Relaxed surfaces of Fe2Mo3O12 (Pbcn)

Miller indices refer to the conventional cell with roughly a = 12.9 Å, b = 9.3 Å, c = 9.4 Å. A slab's termination, or an adsorbate's site, needn't be the most stable one. Unless it was free, the lattice is the bulk crystal's, which may come from another functional.

A (100) slab (8 Fe, 12 Mo and 48 O atoms), relaxed in r2SCAN+U with the first 36 atoms held:
68
Lattice="9.3236 0 0 0 9.394 0 0 0 27.2081" pbc="T T F"
Mo 4.45 2.349 9.137
Mo 4.873 7.046 9.137
O 7.695 0.771 9.444
O 1.629 5.468 9.444
O 3.45 1.097 9.867
O 5.874 5.794 9.867
O 5.484 3.053 10.381
O 3.84 7.75 10.381
Fe 6.986 4.355 10.677
Fe 2.338 9.052 10.677
O 0.822 0.91 10.943
O 8.501 5.607 10.943
Mo 8.399 1.151 11.01
Mo 0.925 5.848 11.01
O 8.084 2.845 11.393
O 1.24 7.542 11.393
O 7.691 0.097 12.235
O 1.633 4.794 12.235
O 3.029 0.097 12.469
O 6.294 4.794 12.469
O 3.422 2.845 13.311
O 5.901 7.542 13.311
Mo 3.737 1.151 13.694
Mo 5.587 5.848 13.694
O 5.484 0.91 13.761
O 3.84 5.607 13.761
Fe 2.324 4.355 14.027
Fe 7 9.052 14.027
O 0.822 3.053 14.323
O 8.502 7.75 14.323
O 8.111 1.097 14.837
O 1.212 5.794 14.837
O 3.033 0.771 15.261
O 6.291 5.468 15.261
Mo 9.112 2.349 15.568
Mo 0.211 7.046 15.568
O 7.671 4.56 6.138
O 1.654 9.257 6.139
O 7.971 1.816 6.84
O 1.352 6.512 6.839
O 0.875 3.789 7.226
O 8.449 8.486 7.225
Mo 8.4 3.526 7.252
Mo 0.923 8.222 7.252
Fe 7.084 0.342 7.705
Fe 2.24 5.04 7.706
O 5.47 1.568 7.927
O 3.853 6.265 7.928
O 3.467 3.583 8.327
O 5.856 8.281 8.329
O 7.76 3.903 8.873
O 1.563 8.599 8.874
O 3.098 3.905 15.831
O 6.224 8.6 15.83
O 8.129 3.583 16.377
O 1.195 8.281 16.375
O 0.809 1.567 16.777
O 8.515 6.265 16.777
Fe 2.422 0.344 16.999
Fe 6.902 5.041 16.999
Mo 3.738 3.528 17.452
O 5.536 3.79 17.478
Mo 5.585 8.223 17.452
O 3.787 8.488 17.48
O 3.309 1.818 17.864
O 6.013 6.513 17.865
O 3.009 4.563 18.566
O 6.317 9.258 18.565

A (100) slab with H2O added as an adsorbate (8 Fe, 2 H, 12 Mo and 49 O atoms), relaxed in r2SCAN+U with the first 20 atoms held:
71
Lattice="9.3236 0 0 0 9.394 0 0 0 27.2081" pbc="T T F"
O 7.671 4.56 6.14
O 1.654 9.257 6.141
O 7.971 1.816 6.842
O 1.352 6.512 6.841
O 0.875 3.789 7.228
O 8.449 8.486 7.227
Mo 8.4 3.526 7.254
Mo 0.923 8.222 7.254
Fe 7.084 0.342 7.707
Fe 2.24 5.04 7.708
O 5.47 1.568 7.929
O 3.853 6.265 7.93
O 3.467 3.583 8.329
O 5.856 8.281 8.331
O 7.76 3.903 8.875
O 1.563 8.599 8.876
Mo 4.45 2.349 9.139
Mo 4.873 7.046 9.139
O 7.695 0.771 9.446
O 1.629 5.468 9.446
O 3.404 1.142 9.878
O 5.903 5.827 9.872
O 5.483 3.069 10.38
O 3.84 7.764 10.372
Fe 6.998 4.364 10.624
Fe 2.32 9.044 10.628
O 8.486 5.682 10.91
O 0.795 0.893 11.014
Mo 0.903 5.855 11.025
Mo 8.382 1.168 11.055
O 8.099 2.866 11.411
O 1.272 7.52 11.453
O 1.498 4.733 12.245
O 7.679 0.192 12.341
O 3.147 0.05 12.387
O 6.3 4.901 12.399
O 3.254 2.79 13.186
O 3.785 5.694 13.537
O 5.984 7.595 13.45
Mo 3.712 1.151 13.625
Mo 5.533 5.902 13.622
O 5.461 1.009 13.818
Fe 2.27 4.386 14.022
Fe 7.047 9.229 14.225
O 8.62 8.013 14.571
O 0.798 3.179 14.664
O 1.24 5.907 14.791
O 8.076 1.378 15.005
O 2.913 0.656 15.139
O 6.124 5.323 15.197
O 3.376 3.915 15.582
Mo 0.233 7.034 15.707
Mo 9.139 2.446 15.945
O 6.284 8.739 15.969
O 8.422 6.17 16.744
O 1.29 8.066 16.681
O 7.965 3.508 16.799
Fe 2.401 0.293 16.933
O 0.699 1.268 16.946
Fe 6.726 5.001 16.964
O 1.395 3.826 17.229
Mo 3.436 3.624 17.322
O 5.204 3.925 17.544
Mo 5.618 8.274 17.558
O 3.842 8.596 17.576
O 3.277 1.896 17.698
O 5.937 6.52 17.88
H 1.011 4.326 17.957
O 3.084 4.939 18.672
O 6.364 9.193 18.76
H 3.898 5.354 18.986

A (100) slab with H2O added as an adsorbate (8 Fe, 2 H, 12 Mo and 49 O atoms), relaxed in r2SCAN+U with the first 20 atoms held:
71
Lattice="9.3236 0 0 0 9.394 0 0 0 27.2081" pbc="T T F"
O 7.671 4.56 6.14
O 1.654 9.257 6.141
O 7.971 1.816 6.842
O 1.352 6.512 6.841
O 0.875 3.789 7.228
O 8.449 8.486 7.227
Mo 8.4 3.526 7.254
Mo 0.923 8.222 7.254
Fe 7.084 0.342 7.707
Fe 2.24 5.04 7.708
O 5.47 1.568 7.929
O 3.853 6.265 7.93
O 3.467 3.583 8.329
O 5.856 8.281 8.331
O 7.76 3.903 8.875
O 1.563 8.599 8.876
Mo 4.45 2.349 9.139
Mo 4.873 7.046 9.139
O 7.695 0.771 9.446
O 1.629 5.468 9.446
O 3.351 1.151 9.798
O 5.907 5.831 9.884
O 5.476 3.06 10.4
O 3.844 7.776 10.368
Fe 7.013 4.359 10.618
Fe 2.307 9.05 10.617
O 8.53 5.645 10.955
O 0.72 0.791 11.105
Mo 8.316 1.132 11.085
Mo 0.951 5.825 11.059
O 8.092 2.844 11.417
O 1.335 7.491 11.479
O 3.245 0.277 12.239
O 7.486 0.195 12.328
O 1.566 4.721 12.287
O 6.345 4.886 12.41
O 3.819 5.554 13.578
O 5.925 7.519 13.598
O 3.146 2.735 13.705
Mo 5.553 5.799 13.678
Mo 3.561 1.013 13.785
O 5.286 0.799 14.124
Fe 2.254 4.459 14.172
Fe 6.958 9.153 14.247
O 8.543 7.952 14.45
O 0.595 3.462 14.71
O 1.361 6.14 14.745
O 2.44 0.125 14.843
O 8.087 1.291 14.875
O 6.122 5.139 15.226
Mo 0.178 7.076 15.643
Mo 9.066 2.402 15.829
O 2.99 4.3 16.016
O 6.543 8.756 16.161
O 3.798 1.581 16.573
O 8.459 6.001 16.57
Fe 2.397 0.106 16.801
O 0.941 1.546 16.807
O 0.971 8.169 16.791
O 8.015 3.375 16.877
O 3.796 8.11 16.907
Fe 6.824 4.941 16.986
Mo 3.758 3.248 17.232
Mo 5.496 8.129 17.458
O 5.416 3.806 17.624
O 6.072 6.472 17.88
O 2.832 3.18 18.668
O 5.515 9.14 18.835
O 2.616 0.412 18.861
H 3.531 0.198 19.126
H 2.506 1.367 19.05

A (100) slab with H2O added as an adsorbate (8 Fe, 2 H, 12 Mo and 49 O atoms), relaxed in r2SCAN+U with the first 20 atoms held:
71
Lattice="9.3236 0 0 0 9.394 0 0 0 27.2081" pbc="T T F"
O 7.671 4.56 6.14
O 1.654 9.257 6.141
O 7.971 1.816 6.842
O 1.352 6.512 6.841
O 0.875 3.789 7.228
O 8.449 8.486 7.227
Mo 8.4 3.526 7.254
Mo 0.923 8.222 7.254
Fe 7.084 0.342 7.707
Fe 2.24 5.04 7.708
O 5.47 1.568 7.929
O 3.853 6.265 7.93
O 3.467 3.583 8.329
O 5.856 8.281 8.331
O 7.76 3.903 8.875
O 1.563 8.599 8.876
Mo 4.45 2.349 9.139
Mo 4.873 7.046 9.139
O 7.695 0.771 9.446
O 1.629 5.468 9.446
O 3.426 1.138 9.904
O 5.917 5.84 9.878
O 5.488 3.076 10.364
O 3.847 7.773 10.381
Fe 7.009 4.357 10.62
Fe 2.325 9.053 10.646
O 0.816 0.936 10.955
Mo 8.402 1.168 11.036
O 8.516 5.62 10.986
Mo 0.935 5.845 11.045
O 8.081 2.851 11.432
O 1.262 7.526 11.442
O 7.738 0.127 12.286
O 1.617 4.777 12.265
O 6.238 4.806 12.39
O 2.98 0.115 12.474
O 5.997 7.554 13.249
O 3.356 2.85 13.357
Mo 5.58 5.883 13.603
O 5.457 0.933 13.68
Mo 3.709 1.153 13.694
O 3.832 5.688 13.692
Fe 2.33 4.401 14.101
Fe 6.988 9.126 14.091
O 0.808 3.119 14.519
O 8.565 7.961 14.517
O 1.184 5.872 14.798
O 7.968 1.28 14.902
O 6.321 5.421 15.152
O 3.073 0.716 15.287
Mo 9.078 2.378 15.721
Mo 0.259 7.092 15.669
O 6.145 8.635 15.803
O 3.128 4.094 15.868
O 1.354 8.199 16.489
O 8.179 3.627 16.6
O 0.751 1.472 16.86
Fe 6.911 5.101 16.927
O 8.529 6.312 16.862
Fe 2.459 0.39 17.141
Mo 3.769 3.673 17.479
O 5.568 3.86 17.492
Mo 5.674 8.282 17.483
O 3.921 8.644 17.697
O 3.324 1.975 17.839
O 5.988 6.542 17.82
O 6.624 9.226 18.526
O 3.071 4.699 18.631
H 0.577 0.028 18.98
O 1.539 9.357 19.034
H 1.748 8.468 19.344

A (100) slab with NH3 added as an adsorbate (8 Fe, 3 H, 12 Mo, 1 N and 48 O atoms), relaxed in r2SCAN+U with the first 20 atoms held:
72
Lattice="9.3236 0 0 0 9.394 0 0 0 27.2081" pbc="T T F"
O 7.671 4.56 6.14
O 1.654 9.257 6.141
O 7.971 1.816 6.842
O 1.352 6.512 6.841
O 0.875 3.789 7.228
O 8.449 8.486 7.227
Mo 8.4 3.526 7.254
Mo 0.923 8.222 7.254
Fe 7.084 0.342 7.707
Fe 2.24 5.04 7.708
O 5.47 1.568 7.929
O 3.853 6.265 7.93
O 3.467 3.583 8.329
O 5.856 8.281 8.331
O 7.76 3.903 8.875
O 1.563 8.599 8.876
Mo 4.45 2.349 9.139
Mo 4.873 7.046 9.139
O 7.695 0.771 9.446
O 1.629 5.468 9.446
O 3.412 1.134 9.871
O 5.926 5.841 9.868
O 5.482 3.071 10.376
O 3.842 7.762 10.381
Fe 7.008 4.356 10.624
Fe 2.314 9.05 10.618
O 0.811 0.942 10.962
Mo 8.394 1.158 11.042
O 8.536 5.587 11.016
Mo 0.953 5.847 11.062
O 8.055 2.836 11.449
O 1.25 7.544 11.432
O 7.743 0.099 12.286
O 1.655 4.847 12.32
O 3.06 0.158 12.381
O 6.204 4.853 12.376
O 3.351 2.892 13.324
O 5.943 7.608 13.274
Mo 3.741 1.2 13.612
Mo 5.585 5.918 13.62
O 5.487 0.997 13.668
O 3.852 5.683 13.821
Fe 6.989 9.138 14.103
Fe 2.35 4.409 14.212
O 0.773 3.2 14.534
O 8.523 7.906 14.562
O 7.987 1.293 14.849
O 1.259 5.926 14.916
O 6.417 5.489 15.126
O 3.026 0.687 15.153
Mo 9.046 2.409 15.712
Mo 0.223 7.085 15.745
O 6.155 8.741 15.854
O 3.116 3.925 15.954
O 8.103 3.602 16.616
O 1.203 8.259 16.62
O 0.717 1.487 16.834
Fe 2.407 0.384 16.918
Fe 6.87 5.139 16.932
O 8.528 6.25 16.916
O 5.505 3.952 17.408
Mo 5.546 8.331 17.478
O 3.763 8.522 17.503
Mo 3.733 3.571 17.618
O 3.2 1.832 17.807
O 6.007 6.631 17.849
O 6.215 0.004 18.626
O 2.899 4.649 18.621
H 5.334 2.032 19.426
N 4.735 2.822 19.662
H 5.299 3.529 20.117
H 4.038 2.496 20.32

A (100) slab with NH3 added as an adsorbate (8 Fe, 3 H, 12 Mo, 1 N and 48 O atoms), relaxed in r2SCAN+U with the first 20 atoms held:
72
Lattice="9.3236 0 0 0 9.394 0 0 0 27.2081" pbc="T T F"
O 7.671 4.56 6.14
O 1.654 9.257 6.141
O 7.971 1.816 6.842
O 1.352 6.512 6.841
O 0.875 3.789 7.228
O 8.449 8.486 7.227
Mo 8.4 3.526 7.254
Mo 0.923 8.222 7.254
Fe 7.084 0.342 7.707
Fe 2.24 5.04 7.708
O 5.47 1.568 7.929
O 3.853 6.265 7.93
O 3.467 3.583 8.329
O 5.856 8.281 8.331
O 7.76 3.903 8.875
O 1.563 8.599 8.876
Mo 4.45 2.349 9.139
Mo 4.873 7.046 9.139
O 7.695 0.771 9.446
O 1.629 5.468 9.446
O 3.425 1.138 9.904
O 5.914 5.839 9.881
O 5.487 3.077 10.364
O 3.847 7.773 10.38
Fe 7.009 4.357 10.62
Fe 2.325 9.053 10.647
O 0.816 0.934 10.959
Mo 8.401 1.167 11.035
O 8.511 5.626 10.979
Mo 0.931 5.847 11.042
O 8.08 2.85 11.433
O 1.26 7.528 11.441
O 7.73 0.121 12.276
O 1.607 4.779 12.262
O 6.244 4.804 12.395
O 2.986 0.107 12.475
O 5.979 7.554 13.247
O 3.355 2.845 13.346
Mo 5.566 5.881 13.597
O 5.458 0.926 13.698
Mo 3.708 1.149 13.695
O 3.818 5.68 13.67
Fe 2.327 4.391 14.092
Fe 6.99 9.113 14.081
O 0.783 3.143 14.481
O 8.563 7.921 14.478
O 1.213 5.875 14.816
O 7.992 1.253 14.885
O 6.281 5.426 15.159
O 3.063 0.725 15.283
Mo 9.071 2.389 15.692
Mo 0.25 7.083 15.657
O 6.197 8.621 15.813
O 3.121 4.051 15.861
O 1.308 8.218 16.49
O 8.143 3.62 16.57
O 0.769 1.528 16.835
O 8.516 6.293 16.84
Fe 6.89 5.095 16.923
Fe 2.435 0.372 17.148
Mo 3.755 3.65 17.48
O 5.549 3.855 17.504
Mo 5.683 8.273 17.481
O 3.927 8.617 17.636
O 6.003 6.536 17.845
O 3.327 1.954 17.878
O 3.043 4.68 18.624
O 6.578 9.24 18.554
H 0.544 0.06 19.037
N 1.552 9.338 19.067
H 1.759 8.382 19.334
H 1.927 0.565 19.775

A (100) slab (8 Fe, 12 Mo and 48 O atoms), relaxed in r2SCAN+U with the first 20 atoms held:
68
Lattice="9.3236 0 0 0 9.394 0 0 0 27.2081" pbc="T T F"
O 7.671 4.56 6.14
O 1.654 9.257 6.141
O 7.971 1.816 6.842
O 1.352 6.512 6.841
O 0.875 3.789 7.228
O 8.449 8.486 7.227
Mo 8.4 3.526 7.254
Mo 0.923 8.222 7.254
Fe 7.084 0.342 7.707
Fe 2.24 5.04 7.708
O 5.47 1.568 7.929
O 3.853 6.265 7.93
O 3.467 3.583 8.329
O 5.856 8.281 8.331
O 7.76 3.903 8.875
O 1.563 8.599 8.876
Mo 4.45 2.349 9.139
Mo 4.873 7.046 9.139
O 7.695 0.771 9.446
O 1.629 5.468 9.446
O 3.416 1.137 9.882
O 5.914 5.837 9.878
O 5.482 3.072 10.374
O 3.842 7.768 10.377
Fe 7.005 4.355 10.624
Fe 2.32 9.053 10.626
O 0.817 0.94 10.959
Mo 8.4 1.162 11.04
O 8.515 5.622 10.977
Mo 0.932 5.857 11.044
O 8.073 2.845 11.436
O 1.25 7.543 11.433
O 7.749 0.116 12.294
O 1.604 4.819 12.293
O 3.052 0.137 12.41
O 6.25 4.82 12.397
O 3.354 2.877 13.306
O 6 7.563 13.286
Mo 3.751 1.191 13.624
Mo 5.588 5.885 13.622
O 5.499 0.985 13.663
O 3.84 5.692 13.703
Fe 2.328 4.429 14.126
Fe 7.005 9.125 14.117
O 0.783 3.193 14.531
O 8.559 7.919 14.551
O 8.029 1.256 14.907
O 1.272 5.938 14.897
O 3.07 0.713 15.192
O 6.31 5.403 15.171
Mo 9.089 2.396 15.735
Mo 0.249 7.099 15.743
O 6.143 8.687 15.824
O 3.155 4.009 15.852
O 8.136 3.594 16.619
O 1.239 8.275 16.613
O 0.816 1.533 16.86
O 8.517 6.256 16.877
Fe 2.471 0.397 16.975
Fe 6.877 5.088 16.963
Mo 3.757 3.597 17.485
O 5.545 3.845 17.533
Mo 5.585 8.283 17.474
O 3.806 8.57 17.578
O 3.343 1.879 17.837
O 5.967 6.554 17.81
O 3.005 4.602 18.613
O 6.397 9.268 18.578
